Relaxed structures: Fm-3m Pt(111) on Fd-3m LaMg2(111)

19 cells of Pt(111) on 4 of LaMg2(111), with [2-53] along [10-1]; the film is strained by +2.1% and +2.1% in the plane and −2.6% along its normal. The learned potential PET-MAD placed the film on the substrate, for up to three pairs of terminations. DFT then relaxed up to 6 Å on each side of the interface, with the rest of the substrate held and the rest of the film rigid, and the same atoms of each slab alone.

The interface (La24Mg48Pt114), relaxed in r2SCAN+rVV10:
186
Lattice="12.3869 0 0 -6.1934 10.7273 0 0 0 40.32" pbc="T T F"
Mg 1.529 2.679 7.188
Mg 4.638 2.681 7.19
Mg 7.722 2.679 7.188
Mg 10.831 2.681 7.19
Mg -0.012 5.352 7.192
Mg 6.182 5.352 7.192
Mg -1.568 8.043 7.188
Mg 1.541 8.044 7.19
Mg 4.626 8.043 7.188
Mg 7.734 8.044 7.19
Mg -3.108 10.716 7.192
Mg 3.085 10.716 7.192
La 3.082 5.359 8.98
La 9.276 5.359 8.98
La -0.014 10.722 8.98
La 6.179 10.722 8.98
Mg -0.005 3.571 9.637
Mg 6.188 3.571 9.637
Mg -3.102 8.935 9.637
Mg 3.091 8.935 9.637
La 3.091 1.791 10.189
La 9.284 1.791 10.189
La -0.006 7.154 10.189
La 6.188 7.154 10.189
Mg 0 1.788 12.112
Mg 6.193 1.788 12.112
Mg -1.548 4.47 12.112
Mg 1.548 4.47 12.112
Mg 4.645 4.47 12.112
Mg 7.742 4.47 12.112
Mg -3.097 7.152 12.112
Mg 3.097 7.152 12.112
Mg -4.645 9.833 12.112
Mg -1.548 9.833 12.112
Mg 1.548 9.833 12.112
Mg 4.645 9.833 12.112
La 3.097 1.788 14.008
La 9.29 1.788 14.008
La 0 7.152 14.008
La 6.193 7.152 14.008
Mg 0 0 14.64
Mg 6.193 0 14.64
Mg -3.097 5.364 14.64
Mg 3.097 5.364 14.64
La 0.009 3.598 15.312
La 6.164 3.564 15.31
La -3.123 8.972 15.284
La 3.076 8.953 15.33
Mg 10.777 0.97 17.014
Mg 4.569 0.934 17.062
Mg 7.826 0.925 17.081
Mg 1.587 0.951 17.086
Mg 6.141 8.849 17.053
Mg -0.019 8.894 17.106
Mg 3.098 3.553 17.188
Mg 9.341 3.604 17.223
Mg 4.628 6.246 17.205
Mg -1.553 6.296 17.213
Mg 1.543 6.272 17.238
Mg 7.721 6.28 17.163
La 6.348 3.594 19.16
La -3.22 8.926 19.346
La 0.037 3.776 19.511
La 2.982 8.779 19.676
La 12.26 0.062 19.793
La 6.136 0.179 19.89
Mg 6.09 7.073 19.904
Mg 2.917 1.509 19.976
Mg 9.359 1.958 19.963
Mg -0.231 7.338 19.963
La 3.417 4.877 20.421
La 9.176 5.482 20.502
Pt 6.293 5.019 21.701
Pt 1.602 6.859 21.739
Pt 5.575 8.926 21.732
Pt 8.007 0.702 21.843
Pt 5.826 2.4 21.801
Pt 0.831 1.671 21.919
Pt -1.441 3.252 21.866
Pt -2.219 8.206 21.869
Pt -4.383 9.944 21.873
Pt 4.24 0.254 21.984
Pt 10.656 0.662 21.973
Pt 0.203 9.161 21.96
Pt 8.311 3.353 22.121
Pt -0.952 5.888 22.107
Pt 7.661 7.274 22.111
Pt 3.245 2.736 22.25
Pt 1.14 4.314 22.166
Pt 4.333 6.697 22.157
Pt 2.954 9.08 22.386
Pt 9.007 5.476 23.897
Pt 4.11 4.798 24.134
Pt 2.223 0.37 24.332
Pt -0.441 1.482 24.346
Pt 6.712 3.735 24.271
Pt 6.327 6.517 24.303
Pt -3.66 8.316 24.325
Pt 6.141 9.403 24.342
Pt 7.109 0.922 24.361
Pt 4.566 1.925 24.383
Pt 9.404 2.62 24.395
Pt -0.772 4.345 24.37
Pt 1.573 5.98 24.366
Pt -1.056 7.162 24.411
Pt -1.31 9.872 24.351
Pt 1.827 3.105 24.458
Pt 3.82 7.71 24.528
Pt 1.253 8.804 24.454
Pt 3.535 10.591 24.472
Pt 5.128 3.559 26.528
Pt -2.412 4.202 26.538
Pt 7.431 5.249 26.497
Pt -2.744 6.915 26.528
Pt 0.58 0.185 26.58
Pt 5.469 0.715 26.6
Pt 10.351 1.359 26.618
Pt 2.866 1.841 26.599
Pt 7.719 2.461 26.578
Pt 0.213 3.013 26.59
Pt 2.566 4.666 26.575
Pt -0.082 5.81 26.599
Pt 4.827 6.314 26.577
Pt 2.187 7.476 26.633
Pt 7.079 8.05 26.556
Pt -0.414 8.627 26.61
Pt 4.515 9.217 26.623
Pt -3.016 9.748 26.568
Pt 1.88 10.356 26.621
Pt 3.831 0.549 28.764
Pt 8.721 1.114 28.764
Pt 1.223 1.679 28.764
Pt 6.113 2.243 28.764
Pt -1.385 2.808 28.764
Pt 3.505 3.372 28.764
Pt 8.395 3.937 28.764
Pt 0.897 4.502 28.764
Pt 5.787 5.066 28.764
Pt -1.71 5.631 28.764
Pt 3.179 6.195 28.764
Pt 8.069 6.76 28.764
Pt 0.571 7.325 28.764
Pt 5.461 7.889 28.764
Pt -2.036 8.454 28.764
Pt 2.853 9.018 28.764
Pt -4.644 9.583 28.764
Pt 0.245 10.148 28.764
Pt 5.135 10.712 28.764
Pt 2.2 0.363 30.952
Pt 7.09 0.928 30.952
Pt -0.407 1.492 30.952
Pt 4.482 2.057 30.952
Pt 9.372 2.621 30.952
Pt 1.874 3.186 30.952
Pt 6.764 3.751 30.952
Pt -0.733 4.315 30.952
Pt 4.156 4.88 30.952
Pt 9.046 5.444 30.952
Pt 1.549 6.009 30.952
Pt 6.438 6.574 30.952
Pt -1.059 7.138 30.952
Pt 3.83 7.703 30.952
Pt -3.667 8.267 30.952
Pt 1.223 8.832 30.952
Pt 6.112 9.396 30.952
Pt -1.385 9.961 30.952
Pt 3.504 10.526 30.952
Pt 0.569 0.176 33.179
Pt 5.458 0.741 33.179
Pt 10.348 1.306 33.179
Pt 2.85 1.87 33.179
Pt 7.74 2.435 33.179
Pt 0.243 2.999 33.179
Pt 5.132 3.564 33.179
Pt -2.365 4.128 33.179
Pt 2.524 4.693 33.179
Pt 7.414 5.258 33.179
Pt -0.083 5.822 33.179
Pt 4.806 6.387 33.179
Pt -2.691 6.952 33.179
Pt 2.199 7.516 33.179
Pt 7.088 8.081 33.179
Pt -0.409 8.645 33.179
Pt 4.48 9.21 33.179
Pt -3.017 9.774 33.179
Pt 1.873 10.339 33.179

The strained slab of Fm-3m Pt(111) alone (Pt114), relaxed in r2SCAN+rVV10:
114
Lattice="12.3869 0 0 -6.1934 10.7273 0 0 0 25.6" pbc="T T F"
Pt 3.836 0.553 7.313
Pt 8.725 1.118 7.313
Pt 1.228 1.682 7.313
Pt 6.117 2.247 7.313
Pt -1.38 2.812 7.313
Pt 3.51 3.376 7.313
Pt 8.399 3.941 7.313
Pt 0.902 4.505 7.313
Pt 5.792 5.07 7.313
Pt -1.706 5.635 7.313
Pt 3.184 6.199 7.313
Pt 8.073 6.764 7.313
Pt 0.576 7.328 7.313
Pt 5.466 7.893 7.313
Pt -2.032 8.458 7.313
Pt 2.858 9.022 7.313
Pt -4.64 9.587 7.313
Pt 0.25 10.151 7.313
Pt 5.139 10.716 7.313
Pt 2.205 0.366 9.542
Pt 7.095 0.93 9.542
Pt -0.403 1.495 9.542
Pt 4.487 2.059 9.542
Pt 9.377 2.624 9.542
Pt 1.879 3.189 9.542
Pt 6.769 3.753 9.542
Pt -0.729 4.318 9.542
Pt 4.161 4.882 9.542
Pt 9.051 5.447 9.542
Pt 1.553 6.012 9.542
Pt 6.443 6.576 9.542
Pt -1.054 7.141 9.542
Pt 3.835 7.705 9.542
Pt -3.662 8.27 9.542
Pt 1.227 8.835 9.542
Pt 6.117 9.399 9.542
Pt -1.38 9.964 9.542
Pt 3.509 10.528 9.542
Pt 0.575 0.17 11.72
Pt 5.464 0.735 11.72
Pt 10.354 1.299 11.72
Pt 2.856 1.864 11.72
Pt 7.746 2.429 11.72
Pt 0.249 2.993 11.72
Pt 5.138 3.558 11.72
Pt -2.359 4.122 11.72
Pt 2.53 4.687 11.72
Pt 7.42 5.252 11.72
Pt -0.077 5.816 11.72
Pt 4.812 6.381 11.72
Pt -2.685 6.945 11.72
Pt 2.204 7.51 11.72
Pt 7.094 8.075 11.72
Pt -0.403 8.639 11.72
Pt 4.486 9.204 11.72
Pt -3.011 9.768 11.72
Pt 1.879 10.333 11.72
Pt 3.831 0.542 13.895
Pt 8.72 1.107 13.895
Pt 1.223 1.671 13.895
Pt 6.113 2.236 13.895
Pt -1.385 2.8 13.895
Pt 3.505 3.365 13.895
Pt 8.394 3.93 13.895
Pt 0.897 4.494 13.895
Pt 5.787 5.059 13.895
Pt -1.711 5.623 13.895
Pt 3.179 6.188 13.895
Pt 8.069 6.753 13.895
Pt 0.571 7.317 13.895
Pt 5.461 7.882 13.895
Pt -2.037 8.447 13.895
Pt 2.853 9.011 13.895
Pt -4.644 9.576 13.895
Pt 0.245 10.14 13.895
Pt 5.135 10.705 13.895
Pt 2.2 0.356 16.083
Pt 7.09 0.92 16.083
Pt -0.408 1.485 16.083
Pt 4.482 2.049 16.083
Pt 9.372 2.614 16.083
Pt 1.874 3.179 16.083
Pt 6.764 3.743 16.083
Pt -0.734 4.308 16.083
Pt 4.156 4.872 16.083
Pt 9.046 5.437 16.083
Pt 1.548 6.002 16.083
Pt 6.438 6.566 16.083
Pt -1.06 7.131 16.083
Pt 3.83 7.695 16.083
Pt -3.667 8.26 16.083
Pt 1.222 8.825 16.083
Pt 6.112 9.389 16.083
Pt -1.386 9.954 16.083
Pt 3.504 10.518 16.083
Pt 0.568 0.169 18.31
Pt 5.458 0.734 18.31
Pt 10.348 1.298 18.31
Pt 2.85 1.863 18.31
Pt 7.74 2.427 18.31
Pt 0.242 2.992 18.31
Pt 5.132 3.557 18.31
Pt -2.365 4.121 18.31
Pt 2.524 4.686 18.31
Pt 7.414 5.25 18.31
Pt -0.084 5.815 18.31
Pt 4.806 6.38 18.31
Pt -2.691 6.944 18.31
Pt 2.198 7.509 18.31
Pt 7.088 8.073 18.31
Pt -0.41 8.638 18.31
Pt 4.48 9.203 18.31
Pt -3.017 9.767 18.31
Pt 1.872 10.332 18.31

The interface (La24Mg48Pt114), relaxed in r2SCAN+rVV10:
186
Lattice="12.3869 0 0 -6.1934 10.7273 0 0 0 40.32" pbc="T T F"
La 3.088 5.355 7.197
La 9.281 5.355 7.197
La -0.009 10.718 7.197
La 6.184 10.718 7.197
Mg -0.007 3.571 7.522
Mg 6.187 3.571 7.522
Mg -3.103 8.934 7.522
Mg 3.09 8.934 7.522
La 3.099 1.789 8.292
La 9.293 1.789 8.292
La 0.002 7.153 8.292
La 6.196 7.153 8.292
Mg 0.001 1.787 10.134
Mg 6.195 1.787 10.134
Mg -1.55 4.466 10.139
Mg 1.547 4.468 10.135
Mg 4.643 4.466 10.139
Mg 7.74 4.468 10.135
Mg -3.095 7.151 10.134
Mg 3.098 7.151 10.134
Mg -4.647 9.83 10.139
Mg -1.55 9.832 10.135
Mg 1.547 9.83 10.139
Mg 4.644 9.832 10.135
La 3.097 1.788 12.018
La 9.29 1.788 12.018
La 0 7.152 12.018
La 6.193 7.152 12.018
Mg 0 0 12.651
Mg 6.193 0 12.651
Mg -3.097 5.364 12.651
Mg 3.097 5.364 12.651
La 0 3.576 13.283
La 6.193 3.576 13.283
La -3.097 8.939 13.283
La 3.097 8.939 13.283
Mg 1.548 0.894 15.179
Mg 4.645 0.894 15.179
Mg 7.742 0.894 15.179
Mg 10.838 0.894 15.179
Mg 3.097 3.576 15.179
Mg 9.29 3.576 15.179
Mg -1.548 6.258 15.179
Mg 1.548 6.258 15.179
Mg 4.645 6.258 15.179
Mg 7.742 6.258 15.179
Mg 0 8.939 15.179
Mg 6.193 8.939 15.179
La -0.108 3.514 16.875
La 6.275 3.528 16.881
La 3.097 9.056 16.898
La -3.113 8.93 17.153
Mg 3.108 1.683 17.613
Mg -0.09 7.194 17.622
Mg 6.241 7.195 17.645
Mg 9.296 1.797 18.046
La 3.07 5.36 18.055
La 6.264 0.017 19.207
La 9.242 5.36 19.277
La 6.16 10.718 19.275
Mg 1.706 2.924 19.889
Mg 4.485 2.911 19.927
Mg 0.311 5.33 19.898
Mg 5.8 5.348 19.936
Mg 1.659 7.791 19.94
Mg 4.409 7.776 19.951
Mg 7.258 2.941 20.435
Mg 3.109 0.365 20.474
Mg -1.158 2.95 20.455
Mg -1.206 7.824 20.513
Mg 3.158 10.227 20.511
Mg 7.256 7.792 20.575
Pt 3.053 5.332 20.853
Pt 0.807 1.322 21.715
Pt 5.439 1.267 21.769
Pt -1.508 5.353 21.75
Pt 7.592 5.384 21.819
Pt 0.695 9.403 21.78
Pt 8.036 1.047 21.923
Pt 5.316 9.369 21.855
Pt 9.2 3.379 21.989
Pt 10.633 1.148 22.143
Pt 0.813 3.97 22.138
Pt -3.139 7.361 22.131
Pt -4.457 9.659 22.127
Pt 3.126 2.548 22.166
Pt 5.375 3.966 22.188
Pt 0.716 6.674 22.152
Pt 5.271 6.695 22.191
Pt 2.972 8.063 22.218
Pt -1.873 9.641 22.168
Pt 2.61 0.849 24.285
Pt 0.056 2.003 24.286
Pt 7.259 4.117 24.285
Pt -2.864 5.794 24.286
Pt 7.004 6.952 24.28
Pt -0.578 7.666 24.312
Pt 7.554 1.388 24.446
Pt 4.893 2.486 24.379
Pt 9.902 2.946 24.445
Pt 2.313 3.755 24.415
Pt -0.283 4.875 24.368
Pt 4.624 5.305 24.428
Pt 2.123 6.52 24.411
Pt 4.438 8.143 24.423
Pt -3.182 8.771 24.418
Pt 1.734 9.314 24.361
Pt 6.575 9.881 24.38
Pt -0.834 10.479 24.396
Pt 10.157 0.153 24.475
Pt 11.844 0.457 26.595
Pt 4.295 1.002 26.59
Pt 9.206 1.539 26.642
Pt 1.696 2.14 26.576
Pt 6.568 2.696 26.598
Pt -0.876 3.287 26.6
Pt 3.969 3.825 26.617
Pt 8.869 4.369 26.557
Pt 1.37 4.989 26.611
Pt 6.309 5.502 26.584
Pt -1.254 6.096 26.579
Pt 3.689 6.632 26.626
Pt -3.823 7.195 26.552
Pt 1.038 7.778 26.6
Pt 6.008 8.32 26.597
Pt -1.548 8.898 26.589
Pt 3.361 9.416 26.63
Pt -4.148 10.06 26.59
Pt 0.74 10.571 26.61
Pt 8.559 0.055 28.779
Pt 1.061 0.62 28.779
Pt 5.951 1.184 28.779
Pt 10.84 1.749 28.779
Pt 3.343 2.314 28.779
Pt 8.232 2.878 28.779
Pt 0.735 3.443 28.779
Pt 5.625 4.007 28.779
Pt -1.873 4.572 28.779
Pt 3.017 5.137 28.779
Pt 7.907 5.701 28.779
Pt 0.409 6.266 28.779
Pt 5.299 6.83 28.779
Pt -2.199 7.395 28.779
Pt 2.691 7.96 28.779
Pt -4.806 8.524 28.779
Pt 0.083 9.089 28.779
Pt 4.973 9.653 28.779
Pt -2.525 10.218 28.779
Pt 10.189 0.245 30.967
Pt 2.692 0.81 30.967
Pt 7.582 1.374 30.967
Pt 0.084 1.939 30.967
Pt 4.974 2.503 30.967
Pt 9.863 3.068 30.967
Pt 2.366 3.633 30.967
Pt 7.256 4.197 30.967
Pt -0.242 4.762 30.967
Pt 4.648 5.326 30.967
Pt -2.849 5.891 30.967
Pt 2.04 6.456 30.967
Pt 6.93 7.02 30.967
Pt -0.568 7.585 30.967
Pt 4.322 8.149 30.967
Pt -3.175 8.714 30.967
Pt 1.714 9.279 30.967
Pt 6.604 9.843 30.967
Pt -0.894 10.408 30.967
Pt 11.82 0.436 33.194
Pt 4.322 1 33.194
Pt 9.212 1.565 33.194
Pt 1.715 2.13 33.194
Pt 6.604 2.694 33.194
Pt -0.893 3.259 33.194
Pt 3.996 3.823 33.194
Pt 8.886 4.388 33.194
Pt 1.389 4.952 33.194
Pt 6.278 5.517 33.194
Pt -1.219 6.082 33.194
Pt 3.67 6.646 33.194
Pt -3.827 7.211 33.194
Pt 1.063 7.776 33.194
Pt 5.952 8.34 33.194
Pt -1.545 8.905 33.194
Pt 3.344 9.469 33.194
Pt -4.153 10.034 33.194
Pt 0.737 10.598 33.194
